Relaxed point defects in GaAl7N8 (Cm)

Each is one defect in a periodic cell, named by the atoms that it adds and removes. Nearby atoms may have rearranged, and its site needn't be the most stable one. Unless it was free, the lattice is the bulk crystal's, which may come from another functional.

Pd in place of one Al atom (Al27Ga4N32Pd, charge -1, atomic moments summing to 1.7 μB), loosely relaxed in r2SCAN:
64
Lattice="-5.009 -6.2308 -5.3956 5.009 -6.2308 5.3956 -5.0095 -6.2308 5.397" pbc="T T T"
Al -4.995 -7.802 -2.719
N -4.378 -9.349 -1.836
Al -2.492 -9.328 -1.799
N -4.433 -6.23 -1.797
Al -2.505 -6.231 -1.809
Al -2.492 -3.133 -1.799
N -6.967 -9.337 -0.007
Ga -5.015 -9.335 -0.008
N -1.895 -9.322 -0.024
Al -4.988 -6.231 0.045
N -1.981 -6.23 0.009
Ga -0.018 -6.231 0.006
N -1.895 -3.139 -0.024
Al -7.506 -10.905 0.886
N -4.404 -10.932 0.905
Al -2.509 -10.887 0.868
N 0.632 -10.874 0.893
N -4.372 -7.778 0.935
Al -2.491 -7.797 0.914
N 0.61 -7.822 0.928
Al -2.491 -4.664 0.914
N 0.61 -4.639 0.928
N 0.632 -1.587 0.893
N -1.83 -14.207 2.554
N -1.83 -10.715 2.554
N -6.933 -14.021 2.678
Al -5.025 -14.026 2.684
N -6.933 -10.902 2.678
Al -5.025 -10.897 2.683
Al 0.014 -10.889 2.676
Al -5.01 -7.792 2.702
N -1.891 -7.77 2.708
Al 0.002 -7.792 2.704
N -1.891 -4.691 2.708
Al 0.002 -4.669 2.704
N -4.415 -15.571 3.59
Al -2.513 -15.584 3.58
N -4.601 -12.461 3.552
Pd -2.448 -12.461 3.648
N -4.415 -9.352 3.59
Al -2.513 -9.339 3.58
N 0.632 -9.343 3.559
N -4.388 -6.23 3.551
Al -2.493 -6.23 3.594
N 0.601 -6.231 3.59
Al 2.507 -6.23 3.582
Al -5.006 -15.571 5.391
Al -5.006 -9.352 5.391
N -1.957 -9.355 5.389
Ga -0.005 -9.356 5.387
N -1.896 -6.23 5.389
Al 0.008 -6.23 5.39
N 3.051 -6.23 5.381
Ga 5.001 -6.231 5.387
N -1.807 -12.461 5.727
Al -2.501 -14.026 6.348
Al -2.501 -10.897 6.348
N 0.637 -10.914 6.33
Al -2.497 -7.787 6.282
N 0.605 -7.76 6.301
Al 2.5 -7.805 6.264
N -1.895 -14.044 8.144
N -1.895 -10.878 8.143
Al -0.002 -10.9 8.097

Pd in place of one Al atom (Al27Ga4N32Pd, charge +1, atomic moments summing to 1.6 μB), loosely relaxed in r2SCAN:
64
Lattice="-5.009 -6.2308 -5.3956 5.009 -6.2308 5.3956 -5.0095 -6.2308 5.397" pbc="T T T"
Al -4.978 -7.825 -2.72
Al -7.543 -9.405 -1.786
N -4.373 -9.35 -1.838
Al -2.48 -9.337 -1.8
N -4.498 -6.23 -1.804
Al -2.533 -6.23 -1.806
Al -2.48 -3.124 -1.8
N -6.967 -9.346 0.001
Ga -5.015 -9.337 -0.01
N -1.898 -9.33 -0.013
Al -4.972 -6.231 0.042
N -1.963 -6.23 -0.011
Ga -0.013 -6.23 0.039
N -1.898 -3.131 -0.013
Al -2.526 -10.883 0.843
Al -7.502 -10.915 0.898
N -4.405 -10.932 0.907
N 0.625 -10.873 0.91
N -4.384 -7.764 0.927
Al -2.493 -7.795 0.91
N 0.605 -7.824 0.924
Al -2.493 -4.666 0.909
N 0.605 -4.636 0.924
N 0.625 -1.588 0.91
N -1.872 -14.194 2.602
N -1.872 -10.728 2.602
Al -5.006 -14.057 2.674
N -6.906 -14.002 2.7
N -6.906 -10.92 2.7
Al -5.006 -10.865 2.674
Al 0.031 -10.867 2.676
Al -5.009 -7.781 2.704
N -1.892 -7.772 2.7
Al 0.004 -7.784 2.708
N -1.892 -4.688 2.7
Al 0.004 -4.676 2.709
N -4.422 -15.583 3.598
N -4.412 -12.461 3.555
Pd -2.397 -12.461 3.586
N -4.422 -9.34 3.598
Al -2.534 -9.287 3.61
N 0.636 -9.342 3.557
N -4.386 -6.231 3.559
Al -2.494 -6.231 3.597
N 0.599 -6.231 3.595
Al 2.498 -6.23 3.589
Al -5.009 -15.578 5.396
Ga -0.006 -9.355 5.386
Al -5.009 -9.344 5.396
N -1.958 -9.345 5.396
N -1.902 -6.23 5.393
Al -0.001 -6.23 5.388
N 3.051 -6.23 5.396
Ga 5.005 -6.231 5.39
N -1.869 -12.461 5.594
Al 2.483 -7.808 6.239
Al -2.522 -14.058 6.345
Al -2.523 -10.864 6.345
N 0.625 -10.927 6.322
Al -2.493 -7.776 6.294
N 0.604 -7.76 6.302
N -1.894 -14.024 8.117
N -1.894 -10.898 8.117
Al 0 -10.911 8.099

Pd in place of one Al atom (Al27Ga4N32Pd, charge +3), relaxed in r2SCAN:
64
Lattice="-5.009 -6.2308 -5.3956 5.009 -6.2308 5.3956 -5.0095 -6.2308 5.397" pbc="T T T"
Al -5.05 -7.863 -2.729
Al -7.527 -9.363 -1.792
N -4.383 -9.343 -1.814
Al -2.486 -9.349 -1.797
N -4.392 -6.298 -1.756
Al -2.418 -6.247 -1.785
Al -2.391 -3.102 -1.777
N -6.915 -12.464 0.015
Al -5.008 -12.467 0.012
N -1.964 -12.467 0.007
N -6.978 -9.346 0.013
Ga -5.019 -9.343 0.012
N -1.91 -9.339 0.013
Al -0.035 -9.269 -0.024
N -1.962 -6.231 0.014
Ga -0.004 -6.214 0.013
N -1.903 -3.116 0.021
Al 0.007 -3.128 0.018
Ga -0.045 -0.074 -0.034
Al -2.529 -10.898 0.838
Al -7.42 -10.911 0.913
N -4.403 -10.934 0.935
N 0.63 -10.877 0.883
N -4.401 -7.764 0.932
Al -2.514 -7.789 0.914
N 0.608 -7.81 0.932
Al -2.499 -4.669 0.927
N 0.605 -4.642 0.936
N 0.612 -1.588 0.928
N -6.902 -14.02 2.712
Al -5.002 -14.023 2.71
N -1.91 -14.03 2.712
N -6.921 -10.908 2.72
Al -5.004 -10.906 2.711
N -1.945 -10.903 2.706
Pd 0.049 -10.889 2.731
Al -5.005 -7.784 2.71
N -1.912 -7.788 2.712
Al -0.042 -7.711 2.666
N -1.898 -4.669 2.715
Al -0.01 -4.669 2.708
N -4.419 -15.582 3.612
N -4.388 -12.459 3.567
Al -2.515 -12.529 3.647
N -4.427 -9.349 3.605
Al -2.546 -9.281 3.64
N 0.65 -9.271 3.614
N -4.384 -6.224 3.573
Al -2.49 -6.214 3.608
N 0.593 -6.229 3.615
Al 2.495 -6.226 3.593
N -1.911 -12.463 5.417
N -1.968 -9.346 5.411
Al -0.035 -12.462 5.493
Ga -0.048 -9.345 5.496
Al -2.509 -14.02 6.322
Al -2.518 -10.909 6.325
N 0.611 -10.932 6.332
Al -2.505 -7.778 6.32
N 0.613 -7.755 6.326
Al 2.5 -7.797 6.31
N -1.898 -14.011 8.11
N -1.902 -10.908 8.109
Al -0.01 -10.902 8.118

Pd in place of one Al atom (Al27Ga4N32Pd, charge -3), loosely relaxed in r2SCAN:
64
Lattice="-5.009 -6.2308 -5.3956 5.009 -6.2308 5.3956 -5.0095 -6.2308 5.397" pbc="T T T"
Al -5.019 -7.79 -2.702
N -4.382 -9.353 -1.876
Al -2.514 -6.19 -1.865
Al -7.514 -9.351 -1.787
Al -2.507 -9.324 -1.838
N -4.438 -6.235 -1.784
Al -2.475 -3.131 -1.812
N -1.964 -9.257 -0.072
N -6.887 -9.176 -0.107
Ga -9.923 -12.436 0.006
Ga -5.025 -9.382 -0.003
Al -0.047 -9.293 -0.027
N -1.983 -6.23 -0.003
Ga -0.037 -6.226 -0.027
N -1.908 -3.102 0.019
Pd -7.884 -11.206 0.817
N -4.286 -10.932 0.913
Al -2.271 -10.883 0.905
N -4.406 -7.754 0.92
Al -2.534 -7.779 0.884
N 0.611 -7.799 0.903
Al -2.507 -4.662 0.883
N 0.603 -4.648 0.899
N 0.592 -1.636 0.919
N -0.038 -10.791 0.956
N -6.894 -14.009 2.689
Al -5.003 -14.008 2.682
N -1.895 -14.003 2.682
Al -4.973 -10.904 2.68
Al -0.042 -10.889 2.749
Al -5.013 -7.799 2.685
N -1.897 -7.809 2.65
Al -0.004 -7.788 2.686
N -1.895 -4.665 2.671
Al 0.001 -4.673 2.682
N -1.955 -10.896 2.81
N -6.776 -10.886 2.933
N -4.389 -6.243 3.504
N 0.642 -6.223 3.538
N -4.423 -15.567 3.58
N -4.368 -12.485 3.561
Al -2.491 -12.475 3.626
N -4.399 -9.319 3.599
Al -2.516 -9.319 3.619
N 0.624 -9.329 3.576
Al -2.478 -6.222 3.6
Al 2.524 -6.236 3.573
N -1.682 -6.504 5.203
N 3.055 -6.273 5.346
Al -0.009 -12.469 5.406
N -1.907 -12.437 5.428
Al -5.023 -9.354 5.378
N -1.969 -9.35 5.424
Ga -0.024 -9.315 5.406
Al 0.097 -6.228 5.379
Al -2.497 -14.04 6.287
Al -2.513 -10.897 6.301
N 0.607 -10.927 6.31
N 0.662 -7.769 6.33
Al 2.536 -7.78 6.292
Al -2.511 -7.708 6.292
N -1.896 -14.02 8.085
N -1.888 -10.897 8.088
Al 0.008 -10.901 8.094

Pd in place of one Al atom (Al27Ga4N32Pd, charge -2, atomic moments summing to 0.9 μB), loosely relaxed in r2SCAN:
64
Lattice="-5.009 -6.2308 -5.3956 5.009 -6.2308 5.3956 -5.0095 -6.2308 5.397" pbc="T T T"
Al -5.007 -7.787 -2.71
N -4.371 -9.35 -1.872
Al -2.49 -9.349 -1.818
Al -2.513 -6.262 -1.765
N -4.426 -6.239 -1.789
Al -2.489 -3.131 -1.816
N -6.906 -9.124 -0.196
Ga -5.032 -9.356 -0.022
N -1.934 -9.33 -0.027
Al -5.013 -6.241 0.012
Ga -0.022 -6.236 -0.009
N -1.908 -3.085 0.029
Al -0.007 -3.107 -0.006
N -1.97 -6.273 0.051
N -4.384 -10.938 0.927
Al -2.461 -10.899 0.906
N 0.32 -10.858 0.904
N -4.399 -7.765 0.926
Al -2.518 -7.818 0.914
N 0.605 -7.813 0.916
Al -2.496 -4.671 0.883
N 0.601 -4.641 0.909
N 0.62 -1.584 0.912
Pd -7.539 -10.699 1.139
N -6.903 -14.024 2.701
Al -5.006 -14.011 2.693
N -1.883 -13.996 2.652
Al -4.964 -10.921 2.74
N -1.923 -10.904 2.735
Al -0.005 -10.898 2.701
Al -5 -7.793 2.701
N -1.895 -7.822 2.674
Al -0.005 -7.795 2.696
N -1.899 -4.672 2.676
Al -0.005 -4.673 2.69
N -6.754 -10.956 3.108
Al -2.518 -15.561 3.53
N -4.378 -6.232 3.542
N -4.425 -15.576 3.572
N -4.342 -12.498 3.575
Al -2.465 -12.479 3.616
N -4.387 -9.326 3.608
Al -2.498 -9.341 3.614
N 0.612 -9.341 3.576
Al -2.473 -6.243 3.594
N 0.61 -6.226 3.566
Al 2.498 -6.232 3.579
N -1.812 -6.436 5.264
Al -5.022 -15.561 5.38
N -1.9 -12.442 5.423
N -1.96 -9.377 5.417
Ga -0.015 -9.339 5.405
Al -0.01 -6.241 5.385
N 3.03 -6.235 5.367
Al -2.508 -14.042 6.303
Al -2.513 -10.913 6.305
N 0.618 -10.939 6.314
Al -2.49 -7.766 6.284
N 0.627 -7.761 6.325
Al 2.505 -7.772 6.286
N -1.884 -14.006 8.104
N -1.891 -10.91 8.092
Al 0.008 -10.91 8.092
Ga -0.001 -12.459 10.776

Pd in place of one Al atom (Al27Ga4N32Pd, atomic moments summing to 2.4 μB), relaxed in r2SCAN:
64
Lattice="-5.009 -6.2308 -5.3956 5.009 -6.2308 5.3956 -5.0095 -6.2308 5.397" pbc="T T T"
Al -4.968 -7.807 -2.71
Al -7.528 -9.38 -1.801
N -4.372 -9.356 -1.833
Al -2.486 -9.342 -1.801
N -4.427 -6.23 -1.804
Al -2.505 -6.23 -1.81
Al -2.486 -3.118 -1.801
N -6.966 -9.344 -0.004
Ga -5.013 -9.34 -0.006
N -1.895 -9.328 -0.015
Al -4.963 -6.231 0.022
N -1.984 -6.23 0.006
Ga -0.035 -6.23 0.024
N -1.895 -3.133 -0.015
Al -7.509 -10.909 0.893
N -4.398 -10.932 0.917
Al -2.509 -10.883 0.869
N 0.626 -10.871 0.9
N -4.383 -7.771 0.93
Al -2.498 -7.795 0.912
N 0.612 -7.818 0.924
Al -2.497 -4.666 0.911
N 0.612 -4.642 0.924
N 0.626 -1.589 0.901
N -1.83 -14.19 2.601
N -1.83 -10.733 2.601
N -6.931 -14.024 2.687
Al -5.036 -14.043 2.684
N -6.931 -10.898 2.686
Al -5.036 -10.88 2.684
Al 0.041 -10.885 2.685
Al -5.005 -7.784 2.703
N -1.89 -7.772 2.702
Al 0.006 -7.787 2.706
N -1.89 -4.689 2.702
Al 0.006 -4.674 2.706
N -4.417 -15.577 3.593
N -4.594 -12.461 3.557
Pd -2.487 -12.461 3.595
N -4.417 -9.346 3.593
Al -2.519 -9.311 3.595
N 0.637 -9.336 3.562
N -4.382 -6.231 3.558
Al -2.488 -6.231 3.597
N 0.601 -6.231 3.597
Al 2.502 -6.231 3.592
Al -5.004 -15.572 5.394
Ga -0.004 -9.351 5.389
Al -5.004 -9.35 5.394
N -1.957 -9.348 5.392
N -1.896 -6.23 5.395
Al 0.008 -6.231 5.396
N 3.05 -6.23 5.396
Ga 5.004 -6.231 5.392
N -1.833 -12.461 5.591
Al -2.507 -14.039 6.333
Al -2.507 -10.884 6.333
N 0.626 -10.921 6.325
Al -2.5 -7.783 6.289
N 0.611 -7.76 6.313
Al 2.501 -7.809 6.264
N -1.892 -14.022 8.118
N -1.892 -10.9 8.119
Al 0.004 -10.908 8.099

Pd in place of one Al atom (Al27Ga4N32Pd, charge +2, atomic moments summing to 0.8 μB), loosely relaxed in r2SCAN:
64
Lattice="-5.009 -6.2308 -5.3956 5.009 -6.2308 5.3956 -5.0095 -6.2308 5.397" pbc="T T T"
Al -5.037 -7.867 -2.715
Al -7.523 -9.358 -1.807
N -4.378 -9.365 -1.828
Al -2.486 -9.352 -1.812
Al -2.452 -6.264 -1.785
Al -2.415 -3.099 -1.795
N -4.397 -6.375 -1.701
N -6.91 -12.46 0.002
N -6.962 -9.339 -0.004
Ga -5.009 -9.342 0
N -1.909 -9.336 -0.003
N -1.95 -6.23 0.005
N -1.9 -3.113 0.004
Ga -0.032 -0.043 -0.035
Al -2.516 -10.895 0.844
N 0.638 -10.827 0.805
Al -7.445 -10.899 0.886
N -4.398 -10.936 0.928
N -4.395 -7.773 0.94
Al -2.511 -7.788 0.904
N 0.612 -7.801 0.908
Al -2.498 -4.669 0.908
N 0.611 -4.635 0.924
N 0.613 -1.579 0.924
N -6.896 -14.021 2.697
Al -4.997 -14.017 2.69
N -1.904 -14.034 2.696
N -6.945 -10.917 2.706
Al -5.011 -10.908 2.701
N -1.933 -10.915 2.701
Pd 0.087 -10.931 2.713
Al -5.001 -7.789 2.707
N -1.905 -7.789 2.698
Al -0.03 -7.723 2.651
N -1.897 -4.67 2.699
Al -0.004 -4.674 2.697
N -4.415 -15.571 3.583
N -4.38 -12.456 3.551
Al -2.497 -12.518 3.628
N -4.421 -9.353 3.6
Al -2.529 -9.299 3.618
N 0.652 -9.245 3.577
N -4.38 -6.224 3.558
Al -2.486 -6.219 3.594
N 0.597 -6.229 3.597
Al 2.5 -6.227 3.58
Al -5.036 -15.497 5.349
N -1.91 -12.463 5.41
Ga -5.006 -12.438 5.392
Al -5 -9.35 5.407
N -1.962 -9.344 5.396
Ga -0.032 -9.347 5.445
Al 0.007 -6.232 5.391
N 3.05 -6.231 5.389
Al -0.028 -12.48 5.481
Al -2.506 -14.019 6.307
Al -2.511 -10.907 6.31
N 0.613 -10.933 6.312
Al -2.501 -7.777 6.306
N 0.615 -7.754 6.305
Al 2.504 -7.793 6.296
N -1.891 -14.013 8.097
N -1.894 -10.908 8.094
Al -0.001 -10.898 8.099
